Relaxed crystal structures

SbB7O12 (P1), relaxed in r2SCAN:
{"group": "P1", "cell": {"a": 6.815, "b": 9.932, "c": 4.869, "alpha": 91.25, "beta": 45.8, "gamma": 89.56}, "sites": [["B", "1a", 0.936, 0.112, 0], ["B", "1a", 0.6612, 0.832, 0.4724], ["B", "1a", 0.3543, 1.023, -0.1414], ["B", "1a", 0.7426, 0.9856, -0.2268], ["B", "1a", 0.4275, 0.5166, -0.1971], ["B", "1a", 0.8098, 0.4525, -0.2907], ["B", "1a", -0.298, 0.3213, 0.419], ["Sb", "1a", 0.0957, 0.6681, 0.7212], ["O", "1a", 0.1373, 0.1038, -0.0005], ["O", "1a", 0.9126, 0.0125, -0.1761], ["O", "1a", 0.422, 0.9061, -0.3517], ["O", "1a", 0.7437, 0.2138, 0.2], ["O", "1a", 0.8153, 0.872, -0.4534], ["O", "1a", 0.5136, 1.0611, -0.0744], ["O", "1a", 0.7336, 0.7268, 0.2375], ["O", "1a", 0.4883, 0.409, -0.4311], ["O", "1a", 0.5839, 0.5361, -0.1176], ["O", "1a", 0.218, 0.6059, -0.0353], ["O", "1a", -0.1409, 0.3403, 0.4947], ["O", "1a", 0.9835, 0.4835, -0.2556]]}

BiB7O12 (P1), relaxed in r2SCAN:
{"group": "P1", "cell": {"a": 6.794, "b": 10.024, "c": 4.824, "alpha": 91.49, "beta": 45.16, "gamma": 89.83}, "sites": [["B", "1a", 0.936, 0.112, 0], ["B", "1a", 0.6618, 0.8312, 0.4685], ["B", "1a", 0.3523, 0.0224, 0.8625], ["B", "1a", 0.7431, 0.9841, 0.7735], ["B", "1a", 0.4442, 0.5177, 0.8025], ["B", "1a", 0.8305, 0.4465, 0.6985], ["B", "1a", 0.7091, 0.3209, 0.4156], ["Bi", "1a", 0.1364, 0.6699, 0.6646], ["O", "1a", 0.1361, 0.1034, 1.0028], ["O", "1a", 0.9144, 0.0116, 0.8226], ["O", "1a", 0.4177, 0.9052, 0.6546], ["O", "1a", 0.7441, 0.2139, 0.1985], ["O", "1a", 0.8152, 0.87, 0.5477], ["O", "1a", 0.5135, 0.0597, 0.9277], ["O", "1a", 0.7329, 0.7298, 0.2267], ["O", "1a", 0.5007, 0.4121, 0.5649], ["O", "1a", 0.6043, 0.533, 0.8792], ["O", "1a", 0.2378, 0.6096, 0.9694], ["O", "1a", 0.8675, 0.335, 0.4905], ["O", "1a", 1.0136, 0.4743, 0.7166]]}

B7AsO12 (P31), relaxed in r2SCAN:
{"group": "P3_1", "cell": {"a": 4.384, "c": 36.488}, "sites": [["B", "3a", 0.8075, 0.9438, 0.0257], ["B", "3a", 0.4026, 0.1355, 0.0534], ["B", "3a", 0.1812, 0.3707, 0.1029], ["B", "3a", -0.0234, 0.7685, 0.1292], ["B", "3a", 0.747, 0.3158, 0.1795], ["B", "3a", 0.3484, 0.7144, 0.2059], ["B", "3a", 0.8143, 0.9147, 0.2556], ["As", "3a", 0.4133, 0.1818, 0.2949], ["O", "3a", 0.1175, 0.9437, 0.0314], ["O", "3a", 0.7086, 0.1255, 0.0488], ["O", "3a", 0.6064, 0.7663, -0.0039], ["O", "3a", 0.1744, 0.6791, 0.1074], ["O", "3a", -0.0159, 0.0838, 0.1247], ["O", "3a", 0.4165, 0.3794, 0.0777], ["O", "3a", 0.4387, 0.0008, 0.184], ["O", "3a", 0.0332, 0.4061, 0.2014], ["O", "3a", 0.7391, 0.5409, 0.1541], ["O", "3a", 0.1255, 0.9136, 0.2586], ["O", "3a", 0.7557, 0.0998, 0.2821], ["O", "3a", 0.5792, 0.7001, 0.2301]]}

B7AsO12 (P-1), relaxed in r2SCAN:
{"group": "P-1", "cell": {"a": 6.63, "b": 6.921, "c": 12.3, "alpha": 97.35, "beta": 78.15, "gamma": 66.35}, "sites": [["B", "2i", 0.6907, 0.5981, 0.1367], ["B", "2i", 0.7729, 0.4287, 0.9396], ["B", "2i", 0.7469, 0.7843, -0.0088], ["B", "2i", 0.6681, 0.6555, 0.3482], ["B", "2i", 0.9409, 0.8342, 0.6263], ["B", "2i", 0.9603, 0.7159, 0.4313], ["B", "2i", 0.2881, 0.7281, 0.4772], ["As", "2i", 0.9514, -0.023, 0.8419], ["O", "2i", 0.7052, 0.7765, 0.105], ["O", "2i", 0.7314, 0.4219, 0.0536], ["O", "2i", 0.7858, 0.6086, 0.9089], ["O", "2i", 0.6383, 0.5873, 0.2471], ["O", "2i", 0.7981, 0.262, 0.8585], ["O", "2i", 0.7588, -0.0361, 0.9635], ["O", "2i", 0.1682, 0.7981, 0.5916], ["O", "2i", 0.8398, 0.7877, 0.5455], ["O", "2i", 0.1805, 0.6956, 0.3976], ["O", "2i", 0.818, 0.9159, 0.7372], ["O", "2i", 0.8715, 0.6624, 0.3486], ["O", "2i", 0.5077, 0.7023, 0.4497]]}

SbB7O12 (P-1), relaxed in r2SCAN:
{"group": "P-1", "cell": {"a": 6.618, "b": 7.061, "c": 12.292, "alpha": 96.23, "beta": 80.43, "gamma": 66.13}, "sites": [["B", "2i", 0.6637, 0.6056, 0.1394], ["B", "2i", 0.7689, 0.433, 0.9447], ["B", "2i", 0.7683, 0.7715, 0.9949], ["B", "2i", 0.6429, 0.6643, 0.3479], ["B", "2i", 0.9411, 0.8259, 0.6229], ["B", "2i", 0.939, 0.7263, 0.4305], ["B", "2i", 0.2755, 0.7277, 0.4749], ["Sb", "2i", 1.0114, 0.9637, 0.8366], ["O", "2i", 0.6914, 0.7755, 0.1076], ["O", "2i", 0.6987, 0.4369, 0.0586], ["O", "2i", 0.8045, 0.6021, 0.9147], ["O", "2i", 0.6081, 0.5935, 0.2488], ["O", "2i", 0.8084, 0.2657, 0.8667], ["O", "2i", 0.8207, 0.9302, 0.9701], ["O", "2i", 0.1695, 0.7839, 0.5875], ["O", "2i", 0.8313, 0.7868, 0.5427], ["O", "2i", 0.1564, 0.7079, 0.3967], ["O", "2i", 0.8341, 0.905, 0.7313], ["O", "2i", 0.8415, 0.6821, 0.3482], ["O", "2i", 0.4929, 0.7034, 0.4476]]}

B7AsO12 (P213), relaxed in r2SCAN:
{"group": "P2_13", "cell": {"a": 10.825}, "sites": [["B", "12b", 0.0443, 0.2187, 0.1688], ["B", "12b", 0.8839, 0.7291, 0.8864], ["B", "4a", 0.6476, 0.6476, 0.6476], ["As", "4a", 0.4046, 0.4046, 0.4046], ["O", "12b", 0.951, 0.2958, 0.2015], ["O", "12b", 0.2425, 0.0682, 0.118], ["O", "12b", 0.9424, 0.6384, 0.9492], ["O", "12b", 0.779, 0.9338, 0.7771]]}

B7AsO12 (P21/c), relaxed in r2SCAN:
{"group": "P2_1/c", "cell": {"a": 6.595, "b": 25.496, "c": 6.295, "beta": 96.41}, "sites": [["B", "4e", 0.8167, 0.0156, 0.6721], ["B", "4e", 0.1298, 0.0485, 0.8509], ["B", "4e", 0.8715, 0.1079, 0.7056], ["B", "4e", 0.8941, 0.2034, 0.6441], ["B", "4e", 0.3496, 0.3305, 0.6908], ["B", "4e", 0.2423, 0.2414, 0.6452], ["B", "4e", 0.5929, 0.2638, 0.6356], ["As", "4e", 0.5521, 0.9377, 0.7915], ["O", "4e", 0.0588, 0.099, 0.8178], ["O", "4e", 0.7479, 0.0663, 0.6378], ["O", "4e", 0.0139, 0.007, 0.7626], ["O", "4e", 0.69, 0.9746, 0.6158], ["O", "4e", 0.3112, 0.0371, 0.9657], ["O", "4e", 0.7958, 0.157, 0.6631], ["O", "4e", 0.7032, 0.8802, 0.7676], ["O", "4e", 0.547, 0.3158, 0.6617], ["O", "4e", 0.1977, 0.2929, 0.6769], ["O", "4e", 0.4403, 0.2267, 0.6229], ["O", "4e", 0.101, 0.203, 0.6414], ["O", "4e", 0.7901, 0.25, 0.6219]]}

B7AsO12 (P21/c), relaxed in r2SCAN:
{"group": "P2_1/c", "cell": {"a": 6.619, "b": 6.382, "c": 24.301, "beta": 98.6}, "sites": [["B", "4e", 0.8789, 0.6743, 0.039], ["B", "4e", 0.1934, 0.8614, 0.0491], ["B", "4e", 1.0817, 0.6987, 0.1279], ["B", "4e", 1.055, 0.5625, 0.2258], ["B", "4e", 0.6634, 0.6933, 0.3499], ["B", "4e", 0.7264, 0.5622, 0.2625], ["B", "4e", 0.3906, 0.5485, 0.2864], ["As", "4e", 0.5581, 0.7688, 0.9517], ["O", "4e", 0.2194, 0.823, 0.1054], ["O", "4e", 0.9076, 0.6306, 0.0952], ["O", "4e", 0.0309, 0.7716, 0.0154], ["O", "4e", 0.6974, 0.6227, 1.0076], ["O", "4e", 0.3284, 0.9812, 0.0261], ["O", "4e", 1.1321, 0.6552, 0.1829], ["O", "4e", 0.7289, 0.7195, 0.9006], ["O", "4e", 0.462, 0.6302, 0.3375], ["O", "4e", 0.793, 0.67, 0.3109], ["O", "4e", 0.5258, 0.4966, 0.2506], ["O", "4e", 0.8505, 0.5259, 0.2239], ["O", "4e", 0.1857, 0.5146, 0.2731]]}
